Relaxed surfaces of Cu3SbGe2 (P63/mmc)

Miller indices refer to the conventional cell with roughly a = 3.9 Å, c = 15.3 Å. A slab's termination, or an adsorbate's site, needn't be the most stable one. Unless it was free, the lattice is the bulk crystal's, which may come from another functional.

A (10-11) slab (48 Cu, 32 Ge and 16 Sb atoms), relaxed in r2SCAN with the first 34 atoms held:
96
Lattice="7.8797 0 0 1.9699 15.2703 0 0 0 27.583" pbc="T T F"
Cu 1.97 4.146 11.591
Cu 5.91 4.146 11.591
Sb 3.94 10.373 11.851
Sb 7.88 10.373 11.851
Cu 1.97 6.492 12.129
Cu 5.91 6.492 12.129
Sb 3.94 2.61 12.406
Sb 7.88 2.61 12.406
Cu 1.97 8.837 12.666
Cu 5.91 8.837 12.666
Ge 3.94 15.116 12.939
Ge 7.88 15.116 12.939
Cu 1.97 11.4 13.254
Cu 5.91 11.4 13.254
Ge 3.94 7.354 13.493
Ge 7.88 7.354 13.493
Cu 1.97 13.745 13.792
Cu 5.91 13.745 13.792
Ge 1.97 4.867 14.09
Ge 5.91 4.867 14.09
Cu 3.94 0.821 14.329
Cu 7.88 0.821 14.329
Ge 3.94 12.375 14.644
Ge 7.88 12.375 14.644
Cu 3.94 3.383 14.917
Cu 7.88 3.383 14.917
Sb 1.97 9.61 15.177
Sb 5.91 9.61 15.177
Cu 3.94 5.729 15.454
Cu 7.88 5.729 15.454
Sb 1.97 1.848 15.732
Sb 5.91 1.848 15.732
Cu 3.94 8.075 15.992
Cu 7.88 8.075 15.992
Ge 1.986 6.329 7.825
Ge 5.897 6.328 7.763
Sb 5.919 3.4 7.89
Sb 1.961 3.309 8.105
Ge 4.327 13.947 8.096
Ge 7.491 13.945 8.096
Sb 5.9 11.525 8.247
Sb 1.979 10.951 8.26
Cu 3.936 4.977 8.442
Cu 7.889 5.018 8.354
Cu 1.969 13.559 8.904
Cu 3.95 7.288 9.026
Cu 7.874 7.302 9.008
Cu 4.027 9.706 9.343
Cu 7.793 9.71 9.334
Ge 3.967 0.341 9.531
Ge 7.857 0.598 9.675
Cu 4.055 2.871 9.734
Cu 7.76 3.059 9.815
Cu 3.901 12.147 9.901
Cu 7.918 12.126 9.889
Ge 1.968 8.328 10.014
Ge 5.916 8.227 10.107
Cu 3.918 14.537 10.584
Cu 7.912 14.467 10.6
Cu 1.978 1.753 10.665
Ge 7.869 5.556 10.809
Cu 5.906 1.62 10.897
Ge 3.947 5.543 10.854
Ge 5.901 13.089 11.217
Ge 1.988 13.062 11.381
Ge 5.891 14.429 16.202
Ge 1.979 14.402 16.366
Ge 1.963 6.678 16.729
Cu 7.883 10.601 16.686
Ge 5.92 6.665 16.774
Cu 3.932 10.467 16.918
Cu 3.962 12.954 16.999
Cu 7.848 13.024 16.983
Ge 7.874 3.994 17.476
Ge 3.941 3.892 17.569
Cu 2.009 0.074 17.682
Cu 5.871 0.095 17.694
Cu 6.03 9.162 17.768
Cu 1.854 9.35 17.849
Ge 5.932 11.623 17.908
Ge 1.943 11.88 18.052
Cu 1.883 2.514 18.24
Cu 5.997 2.511 18.249
Cu 1.96 4.933 18.557
Cu 5.915 4.918 18.575
Cu 5.91 13.932 18.679
Cu 1.974 7.244 19.141
Cu 5.901 7.203 19.229
Sb 7.89 0.696 19.336
Sb 3.93 1.27 19.323
Sb 3.948 8.912 19.478
Ge 3.552 13.544 19.487
Ge 8.268 13.546 19.487
Sb 7.871 8.821 19.693
Ge 3.923 5.892 19.758
Ge 7.892 5.893 19.82

A (10-11) slab (24 Cu, 16 Ge and 8 Sb atoms), relaxed in r2SCAN with the first 19 atoms held:
48
Lattice="3.9399 0 0 1.9699 15.2703 0 0 0 28.1373" pbc="T T F"
Ge 1.97 4.867 11.617
Cu 3.94 0.821 11.856
Ge 3.94 12.375 12.171
Cu 3.94 3.383 12.444
Sb 1.97 9.61 12.704
Cu 3.94 5.729 12.981
Sb 1.97 1.848 13.258
Cu 3.94 8.075 13.519
Ge 1.97 14.353 13.792
Cu 3.94 10.637 14.106
Ge 1.97 6.591 14.346
Cu 3.94 12.983 14.644
Ge 3.94 4.105 14.943
Cu 1.97 0.059 15.182
Ge 1.97 11.613 15.497
Cu 1.97 2.621 15.769
Sb 3.94 8.848 16.03
Cu 1.97 4.967 16.307
Sb 3.94 1.086 16.584
Ge 3.94 0.699 7.401
Cu 3.94 14.601 8.081
Cu 1.97 1.663 8.544
Ge 1.97 13.324 8.516
Ge 3.94 5.608 8.569
Sb 3.94 10.09 9.043
Cu 1.97 4.212 9.087
Cu 3.94 12.654 9.745
Sb 3.94 2.748 9.773
Cu 1.97 6.492 9.77
Cu 1.97 8.864 10.217
Ge 3.94 15.174 10.506
Cu 1.97 11.31 10.603
Ge 3.94 7.46 10.854
Cu 1.97 13.713 11.29
Cu 1.97 7.342 16.877
Ge 3.94 13.662 17.356
Cu 1.97 9.843 17.506
Ge 3.94 5.957 17.576
Cu 1.97 12.261 17.838
Ge 1.97 3.103 18.44
Ge 3.94 10.993 18.539
Cu 1.97 14.601 18.527
Cu 3.94 1.765 19.104
Cu 3.94 4.188 19.354
Sb 1.97 8.008 19.502
Sb 1.97 0.277 19.976
Cu 3.94 6.493 19.994
Ge 1.97 5.111 20.55

A (10-13) slab (24 Cu, 16 Ge and 8 Sb atoms), relaxed in r2SCAN with the first 21 atoms held:
48
Lattice="3.9399 0 0 1.9699 18.0642 0 0 0 25.4835" pbc="T T F"
Ge 3.94 11.919 11.027
Ge 3.94 0.033 11.135
Sb 1.97 5.976 11.081
Cu 3.94 4.248 11.273
Cu 1.97 10.331 11.315
Cu 3.94 16.413 11.357
Ge 1.97 2.564 11.495
Sb 1.97 14.685 11.549
Ge 3.94 8.743 11.603
Cu 1.97 0.332 12.721
Cu 1.97 12.313 12.679
Cu 3.94 6.414 12.763
Ge 1.97 9.985 13.838
Sb 3.94 4.042 13.892
Ge 3.94 16.163 13.946
Cu 1.97 2.315 14.084
Cu 3.94 8.397 14.126
Cu 1.97 14.48 14.168
Ge 3.94 0.631 14.307
Ge 1.97 6.809 14.415
Sb 3.94 12.752 14.361
Sb 3.93 7.612 7.854
Ge 1.963 10.802 8.386
Ge 1.966 13.661 8.415
Ge 1.968 1.655 8.537
Cu 1.959 6.042 8.524
Cu 3.934 12.204 8.619
Sb 3.934 16.684 8.557
Cu 3.935 0.191 8.715
Ge 3.928 4.638 8.757
Cu 3.931 9.827 9.436
Cu 1.962 8.318 9.729
Cu 3.938 14.339 9.828
Cu 3.939 2.315 9.889
Cu 1.972 4.435 15.568
Cu 1.971 16.464 15.579
Cu 3.944 10.37 15.694
Cu 1.975 8.852 15.977
Cu 3.944 14.89 16.085
Cu 3.94 0.524 16.753
Cu 1.974 6.52 16.846
Sb 1.97 2.128 16.867
Ge 3.943 5.043 17.035
Cu 3.945 12.515 16.955
Ge 3.945 7.929 17.112
Ge 1.974 13.933 17.137
Ge 3.939 17.174 17.099
Sb 1.975 10.951 17.677

A (10-12) slab (24 Cu, 16 Ge and 8 Sb atoms), relaxed in r2SCAN with the first 18 atoms held:
48
Lattice="3.9399 0 0 0 16.374 0 0 0 26.607" pbc="T T F"
Sb 1.97 0.064 11.236
Ge 0 13.623 11.196
Cu 0 3.921 11.753
Cu 1.97 12.108 11.753
Sb 1.97 7.777 12.27
Ge 0 10.593 12.309
Cu 0 6.109 12.756
Cu 1.97 14.296 12.756
Ge 0 1.932 13.343
Ge 1.97 4.488 13.264
Cu 1.97 0.311 13.851
Cu 0 8.498 13.851
Ge 1.97 12.201 14.298
Sb 0 15.016 14.337
Cu 1.97 2.499 14.854
Cu 0 10.686 14.854
Sb 0 6.355 15.371
Ge 1.97 9.171 15.411
Ge 0 4.549 7.525
Cu 1.97 3.103 7.823
Sb 0 1.532 7.984
Ge 1.97 14.86 8.302
Sb 0 8.927 8.775
Ge 1.97 12.078 8.779
Cu 0 13.481 8.756
Cu 1.97 5.254 8.852
Cu 0 15.759 9.596
Cu 1.97 7.516 9.709
Cu 0 11.306 10
Ge 0 6.024 10.059
Ge 1.97 3.182 10.301
Cu 1.97 9.862 10.578
Cu 0 1.694 10.719
Cu 1.97 4.726 15.888
Cu 0 12.932 16.029
Ge 0 3.238 16.306
Ge 1.97 0.396 16.548
Cu 1.97 11.488 16.607
Cu 0 15.278 16.898
Cu 1.97 7.035 17.011
Cu 0 1.166 17.755
Ge 0 10.716 17.828
Sb 1.97 13.867 17.832
Cu 1.97 9.313 17.851
Ge 0 7.934 18.305
Sb 1.97 4.888 18.623
Cu 0 3.317 18.784
Ge 1.97 1.871 19.082

A (10-10) slab (24 Cu, 16 Ge and 8 Sb atoms), relaxed in r2SCAN:
48
Lattice="3.9399 0 0 0 14.8842 0 0 0 26.7908" pbc="T T F"
Sb 0 11.163 6.836
Ge 0 1.125 7.693
Ge 0 6.317 7.693
Cu 1.97 9.916 8.042
Cu 1.97 12.41 8.042
Cu 1.97 2.356 8.583
Cu 1.97 5.086 8.583
Cu 1.97 7.482 8.627
Cu 1.97 14.844 8.627
Ge 0 8.849 8.966
Ge 0 13.478 8.966
Sb 0 3.721 9.464
Sb 1.97 11.163 10.443
Ge 1.97 1.084 10.889
Ge 1.97 6.358 10.889
Cu 0 9.793 11.424
Cu 0 12.534 11.424
Cu 0 2.428 11.826
Cu 0 5.014 11.826
Cu 0 0.028 12.05
Cu 0 7.414 12.05
Ge 1.97 8.781 12.574
Ge 1.97 13.545 12.574
Sb 1.97 3.721 12.994
Sb 0 11.163 13.797
Ge 0 1.339 14.217
Ge 0 6.103 14.217
Cu 1.97 7.471 14.74
Cu 1.97 14.856 14.74
Cu 1.97 9.87 14.965
Cu 1.97 12.456 14.965
Cu 1.97 2.35 15.367
Cu 1.97 5.092 15.367
Ge 0 8.526 15.902
Ge 0 13.8 15.902
Sb 0 3.721 16.348
Sb 1.97 11.163 17.326
Ge 1.97 1.407 17.825
Ge 1.97 6.036 17.825
Cu 0 0.04 18.164
Cu 0 7.402 18.164
Cu 0 9.798 18.208
Cu 0 12.528 18.208
Cu 0 2.474 18.749
Cu 0 4.968 18.749
Ge 1.97 8.568 19.097
Ge 1.97 13.759 19.097
Sb 1.97 3.721 19.954
